Relaxed structures from a DFT study of these cases:
- an O vacancy with added S near the interface of amorphous Al2O3 on amorphous InGaZnO4
- an O vacancy near the interface of amorphous Al2O3 on amorphous InGaZnO4

They can include metastable forms and reference structures, such as a clean host or a free molecule. Learned potentials proposed many of the starting structures, and made any amorphous part.

A periodic cell (Al52Ga20In20O157SZn20, charge +3, net moment 1 μB), relaxed in r2SCAN:
270
Lattice="11 0 0 0 11 0 0 0 25.6374" pbc="T T T"
Ga 8.357 3.676 0.177
O 7.551 9.457 0.222
O 0.309 9.9 0.248
In 2.529 3.88 0.457
Zn 6.917 0.221 0.72
Zn 3.541 0.48 0.683
O 5.691 7.122 0.667
Ga 5.767 5.234 1.014
O 8.979 5.294 0.967
In 9.408 9.097 1.021
O 5.81 3.182 1.145
In 10.945 6.113 1.136
In 3.571 7.453 1.107
O 1.398 7.678 1.155
O 3.883 5.245 1.434
O 3.049 2.161 1.618
O 9.022 2.638 1.583
Zn 10.918 2.89 1.583
O 3.342 9.74 1.607
O 0.386 0.973 1.728
Zn 1.452 9.595 1.87
O 0.94 4.425 2.134
O 5.785 0.279 2.375
O 8.764 10.608 2.428
O 9.562 7.549 2.487
Ga 5.788 2.121 2.572
Zn 8.411 5.791 2.78
O 6.366 5.445 2.866
Ga 10.336 0.307 3.06
O 4.216 7.522 3.132
Zn 4.386 4.769 3.331
Ga 2.762 1.994 3.4
Zn 8.792 2.866 3.49
O 0.345 9.719 3.51
In 4.264 9.779 3.494
O 0.878 6.694 3.703
O 4.518 2.763 3.833
O 7.12 2.056 3.858
O 9.625 4.564 3.909
Ga 0.984 4.833 3.975
Ga 10.589 7.995 3.969
O 2.914 0.341 4.127
In 7.334 10.821 4.07
Zn 2.684 7.125 4.259
In 6.051 7.124 4.281
O 6.058 9.201 4.321
O 1.582 2.998 4.387
O 10.062 1.434 4.496
O 2.958 5.202 4.576
O 8.039 6.856 4.967
Zn 1.579 10.218 5.015
O 2.91 8.837 5.095
Ga 5.542 2.208 5.396
O 8.726 10.009 5.45
O 6.126 3.964 5.638
Zn 0.191 2.704 5.71
O 6.378 0.668 5.834
In 9.189 5.215 5.811
O 10.573 8.057 5.791
O 0.467 4.919 5.928
O 4.989 6.848 6.105
In 2.796 4.006 6.287
In 9.733 0.449 6.482
O 4.067 2.263 6.563
In 8.588 8.224 6.599
O 0.833 10.76 6.742
S 7.136 4.316 6.853
Zn 0.415 6.649 6.867
In 3.864 8.37 6.896
O 9.789 2.508 7.089
Zn 2.683 0.931 7.179
O 1.511 2.595 7.22
O 4.081 10.411 7.362
Zn 5.43 5.771 7.599
O 9.439 6.374 7.586
O 1.78 7.77 7.651
In 6.304 10.78 7.676
O 6.984 8.752 7.819
O 3.973 4.519 7.937
Ga 0.844 9.377 7.992
O 8.385 0.335 8.13
In 8.073 2.457 8.46
Ga 4.391 2.746 8.517
O 6.046 1.867 8.601
O 10.158 9.121 8.71
In 0.204 3.096 8.828
O 4.25 8.29 9.02
O 3.323 1.215 9.156
Zn 8.552 5.644 9.205
Ga 3.874 10.209 9.281
O 6.131 6.029 9.4
O 1.983 9.801 9.426
O 9.251 3.881 9.502
O 10.93 1.165 9.572
Zn 2.348 7.598 9.611
In 6.345 8.185 9.754
O 5.695 10.395 9.815
O 1.682 3.939 9.994
In 9.366 10.927 10.007
Zn 1.635 0.572 10.159
Ga 10.075 7.978 10.232
O 4.576 3.435 10.345
O 8.374 7.195 10.342
O 0.567 6.965 10.393
Zn 6.078 1.288 10.531
O 8.054 1.512 10.541
Ga 4.832 5.264 10.527
O 3.329 6.419 10.773
Ga 2.9 3.025 11.141
O 9.834 9.441 11.382
In 1.273 5.371 11.614
O 2.183 1.457 11.728
In 9.106 2.814 11.773
O 3.431 9.376 11.824
Ga 4.274 7.532 12.029
O 5.945 8.505 11.976
O 10.869 3.777 12.132
O 5.504 5.958 12.144
Zn 7.603 6.341 12.088
O 5.239 1.24 12.226
O 8.104 4.552 12.405
Zn 5.023 10.352 12.438
O 2.9 4.268 12.473
O 10.135 1.135 12.798
Ga 0.96 1.323 13.081
Ga 9.844 8.988 13.181
O 8.352 7.789 13.283
Ga 2.303 9.138 13.307
O 0.577 8.275 13.428
Zn 4.333 4.895 13.516
O 3.256 7.368 13.518
Ga 5.949 2.048 13.678
O 0.672 5.594 13.697
O 7.814 2.217 13.751
Ga 6.736 8.474 13.819
Al 10.972 4.02 13.892
O 1.53 10.778 13.885
O 5.874 3.841 14.036
Al 7.74 4.094 14.079
O 6.277 10.226 14.07
O 0.984 2.653 14.328
Al 0.685 6.998 14.679
O 9.522 9.956 14.678
In 9.315 1.072 14.815
O 9.465 3.902 14.847
O 7.469 5.616 15.047
O 3.158 9.286 15.074
O 5.752 7.648 15.237
Al 3.675 7.56 15.333
O 5.323 1.471 15.355
O 4.147 5.739 15.363
Al 1.975 10.477 15.614
O 10.253 7.256 15.654
Al 6.193 10.963 15.677
O 3.075 3.444 15.819
O 2.007 6.819 15.789
Al 5.842 5.742 15.859
Al 8.683 6.504 16.034
Al 1.398 2.561 16.091
Al 2.49 5.091 16.122
O 7.827 0.344 16.23
Al 9.866 8.993 16.169
O 2.256 1.035 16.276
O 10.537 1.906 16.429
Al 4.615 2.802 16.375
O 0.708 4.297 16.409
O 8.204 8.244 16.365
O 0.538 9.676 16.355
Al 9.844 3.607 16.686
O 5.759 4.135 16.775
O 5.57 9.787 16.816
Al 6.541 8.248 16.954
O 8.085 2.837 17.233
O 8.94 5.18 17.218
O 3.992 7.729 17.286
O 6.642 6.421 17.402
Al 7.292 4.351 17.624
O 2.769 10.212 17.711
Al 7.915 1.184 17.779
O 4.319 1.959 17.882
O 2.604 5.25 17.89
Al 4.232 9.363 17.865
Al 2.672 1.084 18.114
O 1.54 2.536 18.092
Al 1.041 9.608 18.053
Al 2.773 6.926 18.305
O 10.157 9.08 18.433
O 10.295 3.497 18.537
Al 1.141 4.314 18.479
O 1.378 7.965 18.561
O 6.507 0.565 18.667
Al 10.9 1.791 18.697
O 6.79 8.533 18.737
O 9.335 0.811 18.755
O 0.852 0.174 18.863
O 0.121 5.739 18.952
Al 7.225 6.812 19.163
Al 10.697 7.435 19.173
O 7.476 4.768 19.341
Al 9.45 5.017 19.262
Al 5.127 1.553 19.423
O 8.972 6.844 19.406
Al 9.502 10.28 19.617
O 4.593 9.388 19.655
Al 6.42 10.003 19.798
O 3.387 0.93 19.861
O 3.502 6.795 19.913
O 1.878 4.217 20.256
O 5.959 2.856 20.409
O 5.979 6.43 20.381
O 0.429 1.878 20.494
O 8.033 10.177 20.529
Al 0.979 0.167 20.728
Al 6.142 4.663 20.767
Al 4.859 7.793 20.757
O 5.607 0.394 20.904
Al 2.956 5.453 20.9
O 2.148 9.784 20.862
Al 3.814 10.55 20.934
O 9.728 4.621 20.996
O 0.159 7.492 20.97
O 10.499 10.223 21.047
Al 1.347 2.997 21.424
O 6.195 8.819 21.501
O 4.344 4.592 21.61
Al 6.532 1.736 21.744
Al 0.017 5.659 21.829
Al 1.766 8.251 21.803
O 1.751 6.333 21.937
O 3.626 8.171 22.055
Al 7.631 9.575 22.137
O 8.213 2.228 22.224
O 7.17 4.795 22.288
Al 8.786 4.004 22.38
O 0.995 0.412 22.546
O 2.712 2.41 22.458
O 0.57 4.019 22.616
O 3.896 10.911 22.76
Al 4.122 3.379 22.898
Al 10.63 10.18 22.867
O 9.093 9.025 22.973
O 7.085 0.054 23.117
O 5.589 2.388 23.108
O 9.877 5.999 23.101
Al 2.476 0.827 23.299
O 0.814 8.822 23.278
O 5.044 6.376 23.645
Al 6.609 5.719 23.698
Al 4.17 7.845 23.673
Al 8.448 1.304 23.767
Al 9.292 7.442 23.795
Al 5.363 10.778 23.761
O 9.313 3.602 24.119
O 9.947 0.416 24.159
O 7.59 7.131 24.208
Al 0.081 3.943 24.283
O 5.356 9.079 24.278
O 4.044 3.476 24.669
O 2.836 7.954 24.787
O 2.149 0.532 24.965
Al 5.693 2.611 25.006
Al 1.061 8.365 25.03
O 7.487 1.903 25.146
O 6.702 4.546 25.066
O 5.186 0.777 25.23
O 1.019 5.133 25.185
O 10.285 7.671 25.247
Al 6.558 8.174 25.22
O 0.54 2.562 25.299
Al 0.431 0.73 25.482

A periodic cell (Al52Ga20In20O157SZn20, charge +4), relaxed in r2SCAN:
270
Lattice="11 0 0 0 11 0 0 0 25.6374" pbc="T T T"
O 7.559 9.483 0.246
Ga 8.314 3.7 0.281
O 0.293 9.909 0.272
In 2.555 3.892 0.457
Zn 6.947 0.265 0.687
Zn 3.569 0.516 0.693
O 5.705 7.173 0.676
Ga 5.793 5.288 0.985
In 9.403 9.088 1.044
O 8.97 5.283 1.082
In 10.936 6.133 1.145
In 3.571 7.49 1.075
O 5.914 3.224 1.158
O 1.392 7.691 1.156
O 3.903 5.28 1.387
O 9.089 2.605 1.591
Zn 10.983 2.893 1.629
O 3.354 9.795 1.622
O 3.159 2.207 1.665
O 0.451 0.98 1.762
Zn 1.472 9.602 1.869
O 0.927 4.469 2.168
O 5.861 0.344 2.393
O 9.575 7.553 2.549
O 8.807 10.616 2.456
Ga 5.817 2.178 2.602
O 6.364 5.455 2.851
Zn 8.464 5.778 2.929
Ga 10.386 0.296 3.07
O 4.198 7.587 3.083
Zn 4.407 4.772 3.252
Ga 2.872 2.011 3.446
Zn 8.846 2.85 3.464
O 0.39 9.721 3.53
In 4.277 9.816 3.505
O 0.93 6.721 3.777
O 7.141 2.174 3.917
O 4.614 2.846 3.906
Ga 1.112 4.862 3.985
Ga 10.641 8.011 4.002
O 9.545 4.511 4.121
In 6.04 7.179 4.134
In 7.35 10.847 4.061
O 2.977 0.366 4.191
Zn 2.757 7.129 4.296
O 6.083 9.223 4.285
O 1.618 2.969 4.36
O 10.077 1.412 4.52
O 3.037 5.193 4.523
O 7.888 6.686 5.038
Zn 1.621 10.234 5.025
O 2.945 8.844 5.13
Ga 5.796 2.383 5.466
O 8.681 9.97 5.466
Zn 0.08 2.816 5.624
O 6.389 0.686 5.8
O 10.55 8.069 5.829
O 0.725 4.815 5.921
In 8.592 4.81 5.936
O 4.953 6.837 5.941
In 2.696 3.914 6.226
O 6.668 3.906 6.188
In 9.71 0.454 6.443
O 4.149 2.296 6.53
In 8.541 8.12 6.542
Zn 0.316 6.504 6.708
O 0.757 10.7 6.705
Zn 5.387 5.27 6.826
O 9.485 2.812 6.921
In 3.851 8.272 6.93
Zn 2.75 0.891 7.107
O 1.407 2.414 7.125
O 4.085 10.361 7.344
O 9.409 6.132 7.395
O 1.732 7.648 7.589
In 6.313 10.767 7.613
O 3.901 4.523 7.839
O 6.991 8.735 7.826
Ga 0.762 9.247 7.862
O 8.407 0.404 8.086
Ga 4.421 2.752 8.434
O 6.068 1.842 8.54
In 8.044 2.503 8.526
S 6.649 5.079 8.733
O 10.092 9.051 8.656
In 0.248 3.02 8.763
O 4.247 8.249 9.04
O 3.291 1.19 9.139
Zn 8.953 5.598 9.202
Ga 3.845 10.174 9.245
O 1.942 9.684 9.326
O 10.904 1.088 9.445
Zn 2.246 7.526 9.534
O 9.425 3.775 9.579
O 5.821 5.956 9.788
In 6.317 8.241 9.757
O 5.674 10.402 9.78
O 1.685 3.827 9.997
In 9.321 10.913 9.958
Zn 1.559 0.416 10.081
Ga 10.002 7.963 10.196
O 4.551 3.322 10.265
O 0.378 6.784 10.252
O 8.304 7.123 10.277
Zn 6.043 1.288 10.504
O 8.03 1.508 10.546
Ga 4.427 5.061 10.934
O 3.131 6.464 10.852
Ga 2.895 2.78 11.025
O 9.776 9.42 11.329
In 1.222 5.287 11.559
O 2.093 1.299 11.669
In 9.118 2.792 11.808
O 3.393 9.398 11.836
O 5.901 8.484 11.948
Zn 7.492 6.322 12.068
Ga 4.196 7.564 12.051
O 5.196 1.245 12.209
O 10.835 3.804 12.246
O 3.121 4.213 12.237
O 5.358 5.967 12.296
O 8.037 4.538 12.36
Zn 4.982 10.36 12.445
O 10.105 1.085 12.764
Ga 0.919 1.239 13.073
Ga 9.804 8.952 13.126
O 8.291 7.781 13.222
O 0.551 8.264 13.337
Ga 2.279 9.165 13.339
O 0.865 5.565 13.641
O 3.208 7.413 13.562
Ga 5.938 2.015 13.673
O 7.801 2.204 13.723
Zn 4.229 4.795 13.699
Ga 6.695 8.471 13.809
O 5.86 3.811 14.01
O 1.488 10.749 13.956
Al 0.067 4.047 14.061
Al 7.719 4.093 14.061
O 6.241 10.228 14.06
O 1.064 2.596 14.249
Al 0.721 6.994 14.591
O 9.496 9.941 14.609
In 9.287 1.055 14.798
O 9.428 3.909 14.806
O 7.437 5.621 15.021
O 3.167 9.31 15.104
O 5.75 7.66 15.25
O 5.309 1.474 15.363
O 4.119 5.765 15.4
Al 3.642 7.581 15.375
O 10.232 7.233 15.498
Al 1.978 10.466 15.7
Al 6.166 10.957 15.685
O 3.089 3.476 15.777
O 1.966 6.85 15.794
Al 5.831 5.779 15.878
Al 1.408 2.559 16.037
Al 8.685 6.49 15.986
O 0.659 4.301 16.055
Al 2.416 5.107 16.109
Al 9.873 8.963 16.056
O 7.813 0.336 16.216
O 2.265 1.056 16.292
O 10.538 1.922 16.363
Al 4.604 2.805 16.399
O 8.238 8.231 16.368
O 0.492 9.665 16.385
Al 9.818 3.607 16.644
O 5.758 4.146 16.756
O 5.554 9.775 16.82
Al 6.569 8.265 16.966
O 8.089 2.839 17.208
O 8.938 5.186 17.183
O 3.956 7.707 17.306
O 6.637 6.436 17.403
Al 7.291 4.351 17.615
O 2.734 10.202 17.678
Al 7.906 1.185 17.77
O 4.3 1.987 17.916
O 2.506 5.24 17.872
Al 4.2 9.35 17.863
O 1.529 2.61 18.047
Al 2.644 1.102 18.136
Al 0.991 9.609 18.102
Al 2.741 6.908 18.344
O 10.319 3.537 18.485
O 6.494 0.577 18.647
O 1.38 7.975 18.604
O 10.192 9.113 18.57
O 9.342 0.843 18.739
Al 10.9 1.821 18.69
Al 1.168 4.314 18.664
O 6.797 8.546 18.739
O 0.882 0.235 18.842
O 0.126 5.761 18.948
Al 9.447 5.051 19.233
Al 7.216 6.819 19.163
O 7.486 4.762 19.328
Al 10.697 7.469 19.279
O 8.961 6.849 19.374
Al 5.126 1.56 19.459
O 4.569 9.375 19.642
Al 9.485 10.333 19.659
Al 6.4 10.014 19.799
O 3.348 0.932 19.876
O 3.487 6.759 19.943
O 1.901 4.249 20.352
O 5.969 6.418 20.369
O 0.454 1.94 20.47
O 5.993 2.834 20.453
O 8.005 10.23 20.533
Al 0.993 0.215 20.729
Al 6.167 4.644 20.782
Al 4.86 7.796 20.751
O 5.574 0.386 20.88
O 2.104 9.785 20.861
Al 3.787 10.534 20.941
O 9.772 4.702 20.96
Al 2.979 5.486 21.042
O 0.125 7.48 21.022
O 10.472 10.36 21.083
Al 1.334 3.005 21.496
O 6.21 8.81 21.478
O 4.393 4.599 21.651
Al 6.599 1.675 21.811
Al 0.055 5.753 21.845
Al 1.708 8.218 21.795
O 3.623 8.217 22.031
O 1.82 6.309 22.114
Al 7.612 9.634 22.149
O 8.272 2.332 22.238
O 7.202 4.859 22.289
Al 8.859 4.153 22.393
O 1.015 0.484 22.544
O 2.716 2.461 22.52
O 0.478 4.006 22.642
O 3.888 10.935 22.764
Al 4.163 3.385 22.925
Al 10.626 10.249 22.88
O 7.012 0.117 23.032
O 9.082 9.082 22.994
O 5.622 2.404 23.132
O 9.795 5.944 23.107
Al 2.491 0.854 23.322
O 0.791 8.869 23.288
Al 6.606 5.771 23.686
O 5.036 6.428 23.658
Al 4.158 7.902 23.656
Al 8.694 1.67 23.85
Al 9.284 7.47 23.77
Al 5.366 10.825 23.752
O 10.018 0.519 24.201
O 9.335 3.514 24.19
O 7.587 7.177 24.203
Al 0.108 3.934 24.329
O 5.356 9.122 24.273
O 4.084 3.492 24.699
O 2.83 8.013 24.784
O 2.169 0.53 24.985
Al 5.725 2.622 25.013
Al 1.05 8.392 25.027
O 6.735 4.606 25.061
O 5.208 0.804 25.245
O 7.516 1.945 25.17
O 1.015 5.151 25.208
O 10.275 7.665 25.24
Al 6.558 8.223 25.213
O 0.624 2.583 25.353
Al 0.463 0.737 25.514

A periodic cell (Al52Ga20In20O157SZn20, charge +4), relaxed in r2SCAN:
270
Lattice="11 0 0 0 11 0 0 0 25.6374" pbc="T T T"
Ga 8.302 3.685 0.245
O 7.544 9.459 0.227
O 0.29 9.896 0.257
In 2.535 3.877 0.457
Zn 6.919 0.228 0.681
Zn 3.549 0.473 0.674
O 5.677 7.14 0.654
Ga 5.759 5.26 1.006
O 8.975 5.286 0.993
In 9.398 9.088 1.008
In 10.948 6.119 1.136
In 3.565 7.47 1.095
O 1.391 7.68 1.148
O 5.86 3.198 1.153
O 3.881 5.251 1.433
O 3.082 2.16 1.625
O 9.037 2.652 1.621
Zn 10.933 2.888 1.611
O 3.335 9.747 1.615
O 0.399 0.972 1.746
Zn 1.446 9.59 1.867
O 0.942 4.433 2.143
O 5.794 0.275 2.37
O 8.772 10.601 2.436
O 9.567 7.545 2.485
Ga 5.78 2.115 2.564
Zn 8.405 5.804 2.807
O 6.362 5.464 2.865
Ga 10.34 0.299 3.068
O 4.222 7.532 3.124
Zn 4.395 4.771 3.319
Ga 2.776 1.987 3.401
Zn 8.779 2.856 3.526
O 0.353 9.718 3.518
In 4.27 9.785 3.491
O 0.889 6.699 3.707
O 4.529 2.771 3.841
O 7.105 2.05 3.867
O 9.587 4.559 3.926
Ga 1.029 4.842 3.976
Ga 10.596 7.999 3.965
In 7.338 10.809 4.066
O 2.934 0.348 4.155
Zn 2.695 7.134 4.247
In 6.047 7.131 4.285
O 6.052 9.204 4.344
O 1.601 2.998 4.39
O 10.065 1.437 4.502
O 2.973 5.207 4.573
O 8.032 6.852 4.985
Zn 1.584 10.219 5.016
O 2.913 8.837 5.097
Ga 5.555 2.192 5.391
O 8.732 10.011 5.457
O 6.197 3.94 5.647
Zn 0.191 2.706 5.696
O 6.397 0.662 5.846
In 9.2 5.223 5.822
O 10.572 8.048 5.787
O 0.487 4.912 5.916
O 4.982 6.834 6.109
In 2.8 3.994 6.275
In 9.729 0.459 6.487
O 4.085 2.265 6.566
In 8.596 8.227 6.604
O 0.83 10.759 6.742
Zn 0.44 6.645 6.847
S 7.134 4.325 6.891
In 3.861 8.364 6.893
O 9.77 2.539 7.076
Zn 2.698 0.919 7.16
O 1.512 2.579 7.209
O 4.089 10.399 7.367
Zn 5.402 5.775 7.615
O 9.479 6.366 7.59
O 1.783 7.769 7.651
In 6.311 10.773 7.682
O 6.992 8.745 7.828
O 3.956 4.506 7.944
Ga 0.838 9.373 7.989
O 8.389 0.344 8.139
In 8.076 2.455 8.498
Ga 4.386 2.731 8.528
O 6.048 1.866 8.624
O 10.153 9.118 8.711
In 0.212 3.076 8.81
O 4.238 8.273 9.027
O 3.316 1.201 9.141
Zn 8.707 5.632 9.239
Ga 3.871 10.197 9.284
O 6.084 6.027 9.406
O 1.98 9.784 9.428
O 10.93 1.148 9.548
O 9.293 3.853 9.539
Zn 2.336 7.589 9.611
In 6.346 8.169 9.753
O 5.693 10.378 9.815
In 9.366 10.923 10.014
Zn 1.634 0.562 10.137
O 1.628 3.924 10.05
Ga 10.073 7.987 10.239
O 8.38 7.17 10.341
O 4.536 3.429 10.357
O 0.549 6.945 10.378
Zn 6.082 1.262 10.543
Ga 4.8 5.253 10.519
O 8.056 1.509 10.559
O 3.301 6.405 10.787
Ga 2.876 3.018 11.166
O 9.818 9.437 11.388
In 1.222 5.371 11.642
O 2.172 1.435 11.715
In 9.119 2.771 11.831
O 3.434 9.362 11.824
Ga 4.268 7.529 12.025
O 5.949 8.475 11.976
O 5.489 5.929 12.143
Zn 7.601 6.35 12.097
O 5.223 1.228 12.225
O 10.834 3.788 12.274
O 8.121 4.559 12.404
O 2.874 4.266 12.504
Zn 5.013 10.339 12.453
O 10.134 1.073 12.786
Ga 0.958 1.255 13.07
Ga 9.839 9.001 13.194
O 8.348 7.796 13.286
Ga 2.311 9.125 13.318
O 0.572 8.291 13.424
Zn 4.334 4.898 13.516
O 3.261 7.355 13.518
Ga 5.943 2.03 13.674
O 7.81 2.199 13.718
O 0.631 5.641 13.668
Ga 6.734 8.472 13.832
O 1.564 10.755 13.905
O 5.888 3.838 13.996
Al 0.053 4.044 14.106
Al 7.747 4.086 14.084
O 6.266 10.223 14.072
O 1.011 2.568 14.301
Al 0.669 7.024 14.682
O 9.522 9.959 14.698
In 9.312 1.07 14.823
O 9.423 3.835 14.855
O 7.471 5.616 15.037
O 3.183 9.269 15.078
O 5.748 7.636 15.24
Al 3.676 7.545 15.341
O 5.32 1.476 15.356
O 4.144 5.725 15.357
Al 2.007 10.458 15.646
O 10.241 7.262 15.663
Al 6.18 10.959 15.686
O 3.083 3.44 15.813
O 2.003 6.818 15.768
Al 5.842 5.74 15.855
Al 8.668 6.517 16.045
Al 1.423 2.548 16.066
O 0.668 4.296 16.066
Al 2.458 5.082 16.09
O 7.814 0.358 16.226
Al 9.868 8.996 16.197
O 2.273 1.031 16.289
O 10.552 1.903 16.449
Al 4.606 2.789 16.398
O 8.195 8.256 16.369
O 0.549 9.662 16.357
Al 9.819 3.596 16.677
O 5.766 4.123 16.75
O 5.555 9.772 16.812
Al 6.535 8.243 16.958
O 8.092 2.837 17.25
O 8.94 5.177 17.208
O 3.977 7.692 17.3
O 6.647 6.409 17.393
Al 7.284 4.349 17.626
O 2.77 10.198 17.689
Al 7.898 1.182 17.786
O 4.314 1.966 17.913
O 2.516 5.233 17.861
Al 4.221 9.334 17.867
Al 2.663 1.086 18.128
O 1.549 2.593 18.051
Al 1.043 9.608 18.061
Al 2.747 6.9 18.329
O 10.162 9.101 18.44
O 10.336 3.532 18.497
Al 10.899 1.797 18.642
Al 1.174 4.302 18.647
O 1.38 7.972 18.584
O 6.492 0.555 18.657
O 9.337 0.823 18.74
O 6.764 8.519 18.737
O 0.879 0.208 18.823
O 0.132 5.755 18.937
Al 9.448 5.048 19.218
Al 7.207 6.802 19.165
Al 10.699 7.461 19.236
O 7.476 4.767 19.337
O 8.961 6.855 19.352
Al 5.125 1.545 19.46
O 4.568 9.365 19.65
Al 9.485 10.299 19.617
Al 6.397 9.995 19.801
O 3.351 0.925 19.876
O 3.479 6.751 19.936
O 1.893 4.235 20.34
O 0.447 1.913 20.445
O 5.985 2.827 20.447
O 5.961 6.41 20.376
O 8.015 10.184 20.513
Al 0.987 0.193 20.703
Al 6.156 4.636 20.785
Al 4.853 7.786 20.752
O 2.109 9.772 20.848
O 5.578 0.375 20.886
O 9.756 4.699 20.946
Al 3.784 10.524 20.936
Al 2.969 5.473 21.028
O 0.122 7.476 20.986
O 10.482 10.296 21.039
Al 1.317 2.984 21.474
O 6.202 8.804 21.484
O 4.378 4.585 21.646
Al 6.587 1.673 21.802
Al 0.043 5.742 21.824
Al 1.705 8.205 21.777
O 3.614 8.196 22.03
O 1.803 6.296 22.093
Al 7.614 9.618 22.14
O 8.26 2.311 22.219
O 7.194 4.837 22.291
Al 8.852 4.13 22.379
O 0.995 0.461 22.519
O 2.698 2.442 22.507
O 0.458 3.985 22.619
O 3.878 10.92 22.756
Al 4.142 3.369 22.918
Al 10.621 10.219 22.853
O 7.023 0.106 23.033
O 9.081 9.058 22.98
O 5.606 2.389 23.127
O 9.793 5.93 23.094
Al 2.47 0.833 23.303
O 0.794 8.852 23.27
O 5.033 6.411 23.642
Al 6.598 5.746 23.69
Al 4.149 7.883 23.654
Al 5.361 10.807 23.738
Al 8.66 1.625 23.829
Al 9.278 7.447 23.765
O 9.998 0.489 24.179
O 9.315 3.494 24.167
O 7.582 7.151 24.203
Al 0.09 3.92 24.31
O 5.348 9.105 24.264
O 4.063 3.483 24.691
O 2.828 7.988 24.785
O 2.148 0.512 24.966
Al 5.702 2.608 25.008
Al 1.051 8.377 25.013
O 6.706 4.582 25.068
O 5.192 0.785 25.233
O 7.501 1.926 25.168
O 1.009 5.133 25.187
O 10.282 7.653 25.219
Al 6.543 8.195 25.203
O 0.583 2.566 25.337
Al 0.443 0.726 25.498
